Relaxed structures from a DFT study of a Ga dangling bond (backed by three N) near the interface of SiO2 on the polar faces of GaN

They can include metastable forms and reference structures, such as a clean host or a free molecule. Learned potentials proposed many of the starting structures, and made any amorphous part.

A reaction's end (FGa79H6N75O73Si33, net moment 1 μB), relaxed in r2SCAN:
267
Lattice="11.4786 0 0 -0.4415 11.4701 0 0.483 -0.349 25.1699" pbc="T T T"
N 2.313 8.892 0.425
N 8.474 7.249 0.506
N 4.612 11.161 0.589
N 9.397 4.227 0.696
N 6.265 4.928 0.732
N 3.236 5.781 0.715
N 0.129 6.524 0.717
N 5.428 8.06 0.68
N 1.91 0.509 0.837
N 1.029 3.518 0.842
N 10.729 9.611 0.818
N 7.741 10.397 0.828
N 10.333 1.231 0.895
N 7.216 1.971 0.88
N 4.132 2.772 0.953
Ga 10.27 7.784 1.249
Ga 4.088 9.396 1.203
Ga 3.742 0.932 1.336
Ga 8.03 5.478 1.26
Ga 1.893 7.109 1.257
Ga 7.216 8.594 1.319
Ga 1.048 10.138 1.312
Ga 6.778 0.159 1.368
Ga 8.996 2.476 1.425
Ga 2.783 4.043 1.433
Ga 11.138 4.784 1.36
Ga 5.015 6.249 1.362
Ga 0.582 1.752 1.486
Ga 5.903 3.234 1.512
Ga 9.472 10.934 1.484
N 1.921 7.099 3.241
N 10.275 7.83 3.242
N 4.115 9.369 3.209
N 6.78 0.173 3.331
N 3.708 0.943 3.316
N 11.171 4.776 3.319
N 8.086 5.547 3.252
N 5.013 6.307 3.305
N 7.216 8.587 3.273
N 1.046 10.122 3.275
N 0.609 1.733 3.405
N 8.979 2.489 3.376
N 5.901 3.242 3.426
N 2.795 4.032 3.366
N 9.443 10.897 3.408
Ga 1.94 0.434 3.946
Ga 3.242 5.83 3.94
Ga 0.146 6.577 3.896
Ga 8.533 7.311 3.933
Ga 5.44 8.101 3.91
Ga 2.375 8.866 3.921
Ga 10.766 9.595 3.943
Ga 4.573 11.132 3.945
Ga 10.316 1.224 4.011
Ga 7.223 1.952 4.003
Ga 4.118 2.731 3.986
Ga 1.026 3.527 3.991
Ga 9.4 4.288 3.96
Ga 6.343 5.048 3.973
Ga 7.662 10.368 3.962
N 1.933 0.443 5.896
N 7.221 1.969 5.94
N 4.128 2.748 5.934
N 1.035 3.521 5.925
N 9.406 4.291 5.914
N 6.342 5.056 5.924
N 3.263 5.832 5.891
N 0.162 6.583 5.873
N 8.54 7.327 5.902
N 5.462 8.102 5.886
N 2.385 8.876 5.889
N 10.777 9.617 5.903
N 7.67 10.377 5.917
N 4.583 11.143 5.91
N 10.324 1.222 5.952
Ga 3.689 0.951 6.536
Ga 2.803 4.051 6.522
Ga 11.181 4.794 6.519
Ga 1.934 7.093 6.515
Ga 10.305 7.846 6.532
Ga 1.059 10.145 6.547
Ga 9.444 10.893 6.541
Ga 6.794 0.185 6.56
Ga 0.628 1.724 6.558
Ga 8.986 2.496 6.555
Ga 5.908 3.267 6.554
Ga 8.093 5.554 6.591
Ga 5.025 6.327 6.565
Ga 7.221 8.604 6.559
Ga 4.151 9.365 6.556
N 6.81 0.195 8.512
N 3.69 0.965 8.482
N 0.657 1.729 8.508
N 8.987 2.49 8.488
N 5.915 3.278 8.504
N 2.803 4.077 8.452
N 11.182 4.791 8.461
N 5.043 6.325 8.54
N 1.951 7.101 8.474
N 10.3 7.862 8.502
N 7.23 8.612 8.528
N 4.171 9.368 8.533
N 1.075 10.164 8.517
N 9.463 10.9 8.489
N 8.088 5.549 8.562
Ga 4.114 2.783 9.044
Ga 0.172 6.57 9.027
Ga 10.344 1.237 9.099
Ga 1.056 3.542 9.115
Ga 9.434 4.252 9.148
Ga 2.384 8.881 9.118
Ga 10.793 9.653 9.134
Ga 4.591 11.195 9.104
Ga 1.962 0.466 9.223
Ga 7.227 1.99 9.156
Ga 6.322 5.031 9.248
Ga 3.275 5.818 9.156
Ga 8.53 7.333 9.169
Ga 5.496 8.084 9.212
Ga 7.709 10.399 9.171
N 4.07 2.823 10.928
N 10.374 1.243 10.996
N 1.038 3.572 11.041
N 0.187 6.598 10.965
N 7.201 1.991 11.111
N 9.434 4.218 11.079
N 3.275 5.856 11.121
N 2.418 8.889 11.105
N 10.845 9.621 11.119
N 7.764 10.411 11.107
N 4.577 11.218 11.057
N 8.54 7.326 11.173
N 5.516 8.1 11.238
N 1.999 0.465 11.262
N 6.29 5.015 11.274
Ga 10.333 7.837 11.45
Ga 1.927 7.098 11.549
Ga 4.2 9.432 11.505
Ga 6.832 0.199 11.736
Ga 3.801 1.106 11.727
Ga 0.607 1.781 11.707
Ga 5.791 3.161 11.726
Ga 11.188 4.804 11.662
Ga 9.542 10.957 11.721
Ga 9.011 2.422 11.758
Ga 2.785 4.042 11.811
Ga 8.118 5.478 11.775
Ga 7.292 8.68 11.906
Ga 1.093 10.142 11.911
Ga 4.982 6.318 11.982
O 4.923 1.996 13.162
F 0.656 2.191 13.432
O 11.09 5.511 13.352
H 1.157 6.545 13.355
H 1.757 7.043 13.438
O 6.015 11.062 13.379
O 10.152 11.23 13.411
O 8.88 1.802 13.458
O 8.423 5.261 13.52
O 1.336 9.522 13.601
O 7.408 8.873 13.712
O 4.769 6.334 13.8
Si 9.809 5.338 14.33
Si 9.67 0.704 14.365
Si 6.905 10.236 14.453
Si 4.913 2.348 14.774
O 6.049 3.523 14.888
O 3.049 7.953 14.886
Si 2.249 9.374 14.913
O 3.359 10.564 14.902
O 8.133 11.143 15.007
Si 3.865 6.56 15.126
O 3.431 2.852 15.181
O 9.96 4.007 15.204
O 2.718 5.377 15.214
O 9.755 6.643 15.312
O 10.497 1.441 15.557
O 5.308 1.079 15.687
O 5.846 10.031 15.681
O 0.901 3.378 15.862
Si 2.421 3.914 15.885
Si 4.552 10.972 15.94
O 7.413 5.679 15.998
Si 10.827 2.95 16.05
Si 6.788 4.172 16.188
O 1.407 9.445 16.269
Si 8.578 6.771 16.41
O 4.694 6.642 16.549
O 8.183 8.345 16.602
O 7.841 3.106 16.773
O 10.401 9.816 16.871
O 5.62 4.336 17.304
O 2.764 4.052 17.438
Si 0.398 9.532 17.503
Si 8.921 9.513 17.47
O 4.035 10.737 17.451
O 10.298 3.064 17.606
O 7.955 10.791 17.706
Si 5.245 5.812 17.868
O 9.117 6.315 17.87
Si 8.749 3.012 18.123
O 0.451 8.126 18.328
O 0.857 10.75 18.491
O 6.591 6.325 18.666
O 8.433 1.647 18.915
Si 2.722 4.772 18.865
Si 4.725 -0.257 18.98
Si 7.871 0.141 19.016
O 1.424 5.723 19.048
O 4.065 5.689 18.966
O 9.275 9.04 18.989
O 6.279 0.12 19.124
O 8.306 4.227 19.123
Si 8.118 5.841 19.059
O 3.89 1.111 19.234
Si 0.952 7.187 19.552
O 2.729 3.554 19.909
Si 1.086 -0.249 20.039
O 3.855 9.996 19.978
O 2.247 7.876 20.233
Si 3.042 2.021 20.278
Si 9.342 9.978 20.318
O 1.599 1.252 20.364
O 8.003 10.876 20.353
O 10.555 11.049 20.368
O 8.582 6.505 20.456
O 11.219 6.972 20.629
Si 2.751 9.256 20.912
O 1.467 10.236 21.019
Si 9.764 7.256 21.273
O 9.511 8.849 21.445
O 3.942 2.182 21.613
O 5.334 0.049 22.316
O 3.207 8.888 22.433
Si 4.833 1.502 22.765
O 9.662 6.717 22.825
O 5.735 8.99 23.393
O 6.063 2.265 23.511
O 4.918 4.482 23.511
O 11.088 4.598 23.538
O 1.082 7.698 23.535
O 9.787 2.249 23.618
O 8.375 4.427 23.627
O 2.335 5.096 23.556
O 1.137 1.226 23.723
O 6.989 6.591 23.651
O 7.806 -0.221 23.784
O 4.3 6.935 23.797
Si 2.28 8.728 23.771
O 8.347 8.662 23.807
Ga 5.617 10.733 23.755
O 9.934 10.679 23.804
O 3.712 1.097 23.936
Ga 6.613 4.024 23.944
Ga 0.76 5.933 23.922
Si 8.544 7.076 23.934
O 1.687 10.248 23.85
Si 9.806 3.791 24.039
Ga 10.874 0.92 24.09
Si 3.788 5.416 24.087
Si 5.753 7.592 24.078
Si 2.336 0.325 24.247
Si 8.467 10.197 24.223
H 7.677 1.59 25.023
H 1.521 3.123 24.988
H 11.156 9.376 24.971
H 4.683 2.448 25.107

A reaction's end (FGa79H5N75O73Si33), relaxed in r2SCAN:
266
Lattice="11.4786 0 0 -0.4415 11.4701 0 0.483 -0.349 25.1699" pbc="T T T"
N 2.296 8.86 0.436
N 8.451 7.213 0.51
N 4.585 11.124 0.604
N 9.372 4.193 0.7
N 6.24 4.891 0.745
N 3.214 5.744 0.717
N 0.109 6.492 0.714
N 5.403 8.021 0.688
N 1.88 0.473 0.845
N 1.001 3.479 0.848
N 10.701 9.573 0.824
N 7.712 10.364 0.843
N 10.305 1.198 0.906
N 7.187 1.935 0.897
N 4.1 2.733 0.965
Ga 4.064 9.358 1.218
Ga 3.709 0.893 1.349
Ga 8.005 5.443 1.266
Ga 1.872 7.074 1.263
Ga 10.244 7.746 1.253
Ga 7.19 8.558 1.325
Ga 1.02 10.101 1.315
Ga 6.749 0.123 1.385
Ga 8.967 2.441 1.434
Ga 2.754 4.007 1.436
Ga 11.113 4.75 1.359
Ga 4.989 6.212 1.372
Ga 0.555 1.714 1.499
Ga 5.87 3.196 1.524
Ga 9.446 10.898 1.492
N 1.889 7.054 3.248
N 10.24 7.783 3.243
N 4.082 9.325 3.22
N 6.742 0.127 3.346
N 3.669 0.898 3.331
N 11.136 4.731 3.319
N 8.048 5.503 3.256
N 4.976 6.263 3.314
N 7.179 8.543 3.279
N 1.012 10.077 3.278
N 0.573 1.685 3.42
N 8.94 2.444 3.386
N 5.858 3.198 3.439
N 2.756 3.985 3.369
N 9.407 10.852 3.416
Ga 3.206 5.778 3.948
Ga 0.11 6.531 3.9
Ga 8.496 7.268 3.936
Ga 5.403 8.056 3.923
Ga 2.338 8.823 3.929
Ga 10.733 9.547 3.945
Ga 1.903 0.382 3.962
Ga 10.277 1.176 4.021
Ga 7.18 1.906 4.01
Ga 4.073 2.686 4.002
Ga 0.99 3.482 3.996
Ga 9.363 4.247 3.959
Ga 6.305 5.004 3.981
Ga 7.625 10.322 3.971
Ga 4.534 11.086 3.96
N 1.888 0.38 5.916
N 7.164 1.916 5.947
N 0.988 3.465 5.929
N 9.358 4.246 5.91
N 6.294 5.005 5.93
N 3.22 5.765 5.897
N 0.118 6.528 5.874
N 8.496 7.279 5.901
N 5.416 8.052 5.898
N 2.342 8.831 5.894
N 10.739 9.56 5.9
N 7.625 10.325 5.928
N 4.537 11.091 5.925
N 10.274 1.164 5.967
N 4.068 2.695 5.955
Ga 8.93 2.453 6.538
Ga 11.134 4.737 6.519
Ga 1.897 7.041 6.503
Ga 10.261 7.794 6.536
Ga 9.405 10.82 6.546
Ga 6.746 0.129 6.572
Ga 3.643 0.892 6.556
Ga 0.584 1.668 6.556
Ga 5.851 3.218 6.557
Ga 2.743 3.996 6.556
Ga 8.044 5.511 6.591
Ga 4.975 6.274 6.574
Ga 7.179 8.548 6.572
Ga 4.104 9.313 6.575
Ga 1.007 10.082 6.577
N 1.923 7.044 8.434
N 6.755 0.134 8.531
N 3.636 0.896 8.509
N 0.596 1.655 8.51
N 8.913 2.449 8.467
N 5.839 3.225 8.506
N 2.712 4.006 8.504
N 11.123 4.72 8.46
N 4.981 6.27 8.543
N 10.255 7.797 8.491
N 7.19 8.552 8.538
N 9.427 10.806 8.497
N 8.022 5.506 8.556
N 4.12 9.313 8.551
N 1.01 10.09 8.557
Ga 10.26 1.167 9.019
Ga 0.151 6.52 8.998
Ga 7.158 1.943 9.14
Ga 4.05 2.717 9.06
Ga 0.946 3.451 9.144
Ga 9.361 4.217 9.129
Ga 2.329 8.794 9.149
Ga 4.537 11.128 9.137
Ga 1.901 0.395 9.234
Ga 6.258 4.98 9.246
Ga 3.207 5.777 9.176
Ga 8.505 7.279 9.201
Ga 5.453 8.027 9.213
Ga 10.74 9.54 9.212
Ga 7.667 10.336 9.171
N 10.229 1.179 10.896
N 0.222 6.52 10.863
N 3.993 2.748 10.953
N 7.119 1.951 11.09
N 0.865 3.423 11.145
N 9.347 4.2 11.067
N 3.218 5.759 11.122
N 2.369 8.794 11.097
N 7.737 10.361 11.118
N 4.526 11.151 11.122
N 8.505 7.262 11.178
N 5.478 8.047 11.233
N 1.926 0.409 11.291
N 6.212 4.95 11.261
N 10.788 9.483 11.256
Ga 4.123 9.34 11.498
Ga 2.672 3.98 11.622
Ga 11.095 4.84 11.596
Ga 6.796 0.152 11.709
Ga 0.43 1.573 11.716
Ga 8.918 2.41 11.672
Ga 10.345 7.59 11.676
Ga 9.534 10.905 11.687
Ga 3.741 1.047 11.778
Ga 5.721 3.116 11.752
Ga 8.015 5.443 11.78
Ga 1.878 7.003 11.803
Ga 7.27 8.611 11.89
Ga 1.093 10.035 11.927
Ga 4.92 6.264 11.971
O 10.633 6.037 13.05
O 10.967 0.335 13.189
O 4.879 2.051 13.225
H 1.668 6.941 13.31
O 8.935 1.985 13.435
F 2.416 3.665 13.354
O 6.206 11.275 13.444
O 8.196 5.287 13.567
O 7.431 8.919 13.682
O 1.489 9.781 13.668
O 4.826 6.374 13.789
Si 9.62 5.567 14.248
Si 9.826 0.929 14.261
Si 7.089 10.335 14.405
O 8.509 11.11 14.742
Si 4.987 2.416 14.841
O 6.083 3.636 14.871
O 3.179 8.076 14.893
Si 2.408 9.497 14.948
O 10.171 4.243 14.964
O 3.571 10.643 14.963
Si 3.947 6.666 15.119
O 2.845 5.476 15.303
O 9.644 6.823 15.272
O 10.574 1.674 15.482
O 3.582 2.878 15.466
O 5.508 1.175 15.729
O 1.002 3.464 15.718
O 6.122 10.204 15.714
Si 10.914 3.197 15.947
Si 2.513 4.01 15.914
O 7.388 5.849 16.028
Si 4.771 11.067 15.978
Si 6.793 4.322 16.162
O 1.559 9.562 16.309
Si 8.541 6.949 16.436
O 4.802 6.794 16.532
O 8.215 8.529 16.649
O 7.92 3.304 16.703
O 10.522 9.884 16.859
O 5.64 4.453 17.301
O 10.362 3.356 17.481
O 2.615 4.169 17.505
Si 0.514 9.593 17.514
Si 9.041 9.658 17.488
O 4.257 10.8 17.488
O 8.125 10.98 17.678
Si 5.283 5.946 17.852
O 9.135 6.476 17.865
Si 8.832 3.212 18.049
O 0.532 8.167 18.304
O 0.937 10.791 18.54
O 6.618 6.446 18.679
O 8.584 1.828 18.828
Si 2.762 4.886 18.916
O 4.079 5.842 18.918
Si 4.893 -0.177 19.019
Si 8.025 0.324 18.99
O 9.39 9.201 19.011
O 6.435 0.279 19.147
O 8.365 4.372 19.092
Si 8.148 5.981 19.058
O 1.474 5.813 19.238
O 4.001 1.156 19.272
Si 1 7.312 19.605
O 2.937 3.666 19.944
O 4.046 10.05 20.007
Si 1.213 -0.125 20.062
O 1.651 1.421 20.265
Si 3.138 2.107 20.273
O 2.268 8.074 20.251
O 8.166 11.09 20.337
Si 9.446 10.111 20.36
O 8.607 6.634 20.455
O 10.716 11.101 20.487
O 11.238 7.151 20.659
Si 2.886 9.397 20.947
O 1.713 10.504 21.069
Si 9.774 7.375 21.299
O 9.482 8.961 21.482
O 3.962 2.191 21.661
O 5.348 0.035 22.33
O 3.254 8.945 22.474
Si 4.83 1.475 22.799
O 9.663 6.758 22.822
O 5.734 8.96 23.407
O 4.916 4.469 23.506
O 11.059 4.591 23.54
O 1.127 7.648 23.501
O 6.045 2.235 23.571
O 9.772 2.23 23.617
O 8.36 4.417 23.63
O 2.323 5.041 23.561
O 1.115 1.193 23.727
O 6.972 6.564 23.653
O 7.785 -0.243 23.802
O 4.273 6.911 23.798
O 8.319 8.638 23.83
Si 2.29 8.706 23.775
Ga 5.598 10.7 23.777
O 9.91 10.654 23.825
O 3.695 1.034 23.944
Ga 0.759 5.901 23.921
Si 8.527 7.052 23.938
O 1.631 10.201 23.874
Si 9.787 3.77 24.043
Ga 6.601 4.003 23.963
Ga 10.851 0.895 24.1
Si 3.773 5.383 24.088
Si 5.733 7.56 24.085
Si 8.442 10.172 24.241
Si 2.307 0.281 24.252
H 7.639 1.553 25.04
H 1.495 3.076 24.994
H 11.129 9.346 24.977
H 4.662 2.407 25.119

A reaction's end (FGa79H6N75O73Si33, net moment 1 μB), relaxed in HSE06:
267
Lattice="11.4786 0 0 -0.4415 11.4701 0 0.483 -0.349 25.1699" pbc="T T T"
N 2.29 8.864 0.435
N 8.444 7.22 0.508
N 4.577 11.13 0.6
N 9.367 4.2 0.693
N 6.234 4.894 0.737
N 3.21 5.746 0.706
N 0.106 6.495 0.712
N 5.398 8.026 0.683
N 1.876 0.478 0.84
N 0.995 3.483 0.845
N 10.695 9.578 0.818
N 7.703 10.368 0.843
N 10.297 1.204 0.902
N 7.181 1.94 0.892
N 4.095 2.734 0.958
Ga 4.06 9.363 1.215
Ga 7.999 5.447 1.261
Ga 1.868 7.075 1.26
Ga 10.241 7.75 1.251
Ga 7.183 8.562 1.323
Ga 1.013 10.105 1.31
Ga 6.742 0.129 1.383
Ga 3.703 0.898 1.351
Ga 8.96 2.448 1.431
Ga 2.75 4.008 1.43
Ga 11.108 4.753 1.359
Ga 4.984 6.215 1.364
Ga 0.548 1.718 1.494
Ga 5.863 3.199 1.519
Ga 9.439 10.903 1.487
N 8.042 5.505 3.246
N 1.883 7.054 3.237
N 10.235 7.784 3.234
N 4.076 9.326 3.207
N 6.736 0.13 3.337
N 3.663 0.9 3.323
N 11.13 4.733 3.312
N 4.97 6.264 3.301
N 7.175 8.544 3.269
N 1.005 10.079 3.267
N 0.567 1.687 3.411
N 8.934 2.448 3.379
N 5.851 3.2 3.429
N 2.751 3.986 3.36
N 9.401 10.853 3.406
Ga 3.201 5.779 3.94
Ga 0.105 6.533 3.894
Ga 8.491 7.269 3.929
Ga 5.399 8.057 3.911
Ga 2.333 8.824 3.916
Ga 10.726 9.548 3.936
Ga 4.528 11.087 3.95
Ga 1.896 0.383 3.954
Ga 10.269 1.178 4.011
Ga 7.173 1.909 4.002
Ga 4.068 2.687 3.995
Ga 0.984 3.483 3.988
Ga 9.357 4.249 3.954
Ga 6.299 5.006 3.972
Ga 7.619 10.323 3.963
N 1.881 0.379 5.902
N 7.157 1.917 5.934
N 4.063 2.693 5.944
N 0.982 3.464 5.919
N 9.353 4.246 5.901
N 6.29 5.004 5.915
N 3.214 5.764 5.884
N 0.111 6.527 5.862
N 8.49 7.277 5.889
N 5.413 8.05 5.874
N 2.336 8.828 5.869
N 10.732 9.556 5.885
N 7.619 10.323 5.912
N 4.531 11.091 5.904
N 10.266 1.163 5.953
Ga 3.639 0.886 6.544
Ga 0.576 1.665 6.539
Ga 8.922 2.453 6.525
Ga 5.845 3.219 6.545
Ga 2.738 3.995 6.542
Ga 11.128 4.738 6.509
Ga 1.892 7.044 6.49
Ga 10.254 7.792 6.527
Ga 9.398 10.817 6.53
Ga 6.738 0.127 6.558
Ga 8.037 5.511 6.581
Ga 4.973 6.278 6.559
Ga 7.17 8.547 6.562
Ga 4.099 9.309 6.554
Ga 1.003 10.075 6.558
N 1.915 7.047 8.414
N 6.749 0.13 8.506
N 3.631 0.886 8.493
N 0.583 1.651 8.491
N 8.906 2.449 8.451
N 5.832 3.226 8.495
N 2.707 4 8.492
N 11.118 4.718 8.451
N 8.016 5.504 8.544
N 4.982 6.273 8.517
N 10.247 7.79 8.482
N 7.181 8.549 8.52
N 4.116 9.304 8.501
N 1.006 10.08 8.525
N 9.422 10.801 8.477
Ga 10.246 1.161 8.994
Ga 4.046 2.705 9.033
Ga 0.15 6.52 8.985
Ga 7.148 1.936 9.118
Ga 0.937 3.444 9.117
Ga 9.353 4.216 9.114
Ga 3.21 5.787 9.128
Ga 2.349 8.802 9.149
Ga 7.657 10.332 9.144
Ga 4.532 11.09 9.133
Ga 1.889 0.378 9.191
Ga 6.251 4.986 9.232
Ga 8.49 7.279 9.188
Ga 5.431 8.043 9.223
Ga 10.742 9.538 9.186
N 10.213 1.171 10.873
N 3.978 2.736 10.941
N 0.214 6.508 10.856
N 7.116 1.954 11.065
N 0.865 3.406 11.135
N 9.346 4.197 11.053
N 3.228 5.764 11.071
N 2.371 8.794 11.06
N 7.727 10.361 11.09
N 4.53 11.136 11.073
N 8.506 7.255 11.174
N 5.483 8.034 11.187
N 10.78 9.483 11.228
N 1.905 0.388 11.25
N 6.21 4.944 11.257
Ga 2.669 3.993 11.523
Ga 3.729 0.989 11.649
Ga 8.908 2.404 11.649
Ga 11.091 4.833 11.58
Ga 10.341 7.6 11.631
Ga 6.767 0.143 11.659
Ga 0.417 1.548 11.664
Ga 5.718 3.109 11.727
Ga 1.895 7.029 11.733
Ga 9.52 10.893 11.653
Ga 8.019 5.437 11.774
Ga 7.239 8.612 11.848
Ga 4.928 6.298 11.908
Ga 4.112 9.333 11.859
Ga 1.107 10.002 11.892
O 10.655 6.004 13.06
O 10.952 0.335 13.163
O 4.881 2.141 13.225
F 2.349 4.053 13.322
H 1.719 6.912 13.259
O 6.695 -0.064 13.426
O 8.984 2.039 13.427
O 8.218 5.253 13.569
O 7.395 8.981 13.638
O 1.43 9.742 13.668
O 4.742 6.378 13.781
Si 9.829 0.939 14.234
H 2.557 5.192 14.246
Si 9.633 5.555 14.247
Si 7.073 10.397 14.358
O 8.5 11.142 14.74
Si 4.996 2.429 14.825
O 6.052 3.665 14.949
Si 2.35 9.515 14.948
O 10.215 4.271 15.026
O 3.108 8.069 15.03
O 3.51 10.653 15.006
Si 3.979 6.744 15.13
O 2.773 5.436 15.198
O 9.61 6.815 15.269
O 3.55 2.889 15.423
O 10.584 1.671 15.47
O 5.452 1.188 15.734
O 6.093 10.233 15.659
O 1 3.424 15.849
Si 10.881 3.172 15.988
Si 2.499 3.928 16.006
Si 4.743 11.072 15.97
O 7.35 5.855 16.062
Si 6.79 4.322 16.225
O 1.488 9.597 16.302
Si 8.527 6.94 16.445
O 4.724 6.691 16.577
O 7.929 3.31 16.738
O 8.185 8.509 16.682
O 10.469 9.887 16.881
O 5.667 4.432 17.397
O 10.351 3.309 17.525
O 2.742 4.354 17.491
Si 0.466 9.608 17.517
Si 8.995 9.654 17.511
O 4.283 10.797 17.496
O 8.07 10.966 17.711
Si 5.296 5.919 17.927
O 9.134 6.45 17.863
Si 8.82 3.197 18.094
O 0.514 8.179 18.309
O 0.888 10.805 18.54
O 6.633 6.461 18.7
O 8.555 1.818 18.864
Si 4.878 -0.176 19.025
Si 7.993 0.316 19.025
Si 2.787 4.936 18.983
O 4.125 5.853 19.035
O 9.358 9.205 19.03
O 8.365 4.37 19.125
Si 8.162 5.979 19.073
O 6.407 0.295 19.194
O 1.48 5.836 19.247
O 3.968 1.151 19.251
Si 0.985 7.335 19.611
O 2.89 3.64 19.903
O 4.023 10.058 20.01
Si 1.182 -0.129 20.067
O 2.264 8.08 20.241
O 1.634 1.411 20.276
Si 3.12 2.09 20.271
Si 9.425 10.113 20.377
O 8.141 11.083 20.364
O 8.619 6.638 20.459
O 10.687 11.111 20.493
O 11.234 7.157 20.665
Si 2.869 9.399 20.952
O 1.681 10.488 21.056
Si 9.774 7.381 21.315
O 9.485 8.963 21.491
O 3.964 2.198 21.636
O 5.334 0.05 22.342
O 3.24 8.944 22.468
Si 4.817 1.49 22.797
O 9.652 6.769 22.83
O 5.721 8.968 23.406
O 4.923 4.506 23.484
O 11.051 4.608 23.536
O 2.328 5.053 23.547
O 1.131 7.651 23.507
O 9.779 2.247 23.608
O 6.023 2.26 23.559
O 8.357 4.426 23.629
O 1.103 1.184 23.728
O 6.965 6.575 23.651
O 7.774 -0.241 23.808
O 4.264 6.929 23.803
O 8.304 8.645 23.83
Si 2.291 8.707 23.785
Ga 5.589 10.706 23.782
O 9.891 10.662 23.831
O 3.673 1.061 23.929
Ga 0.764 5.903 23.927
Si 8.515 7.062 23.945
O 1.647 10.207 23.872
Si 9.784 3.782 24.041
Ga 6.596 4.019 23.959
Ga 10.838 0.902 24.101
Si 3.773 5.397 24.082
Si 5.727 7.57 24.087
Si 8.429 10.177 24.249
Si 2.301 0.287 24.254
H 7.635 1.555 25.039
H 1.487 3.078 24.993
H 11.121 9.351 24.974
H 4.657 2.401 25.114
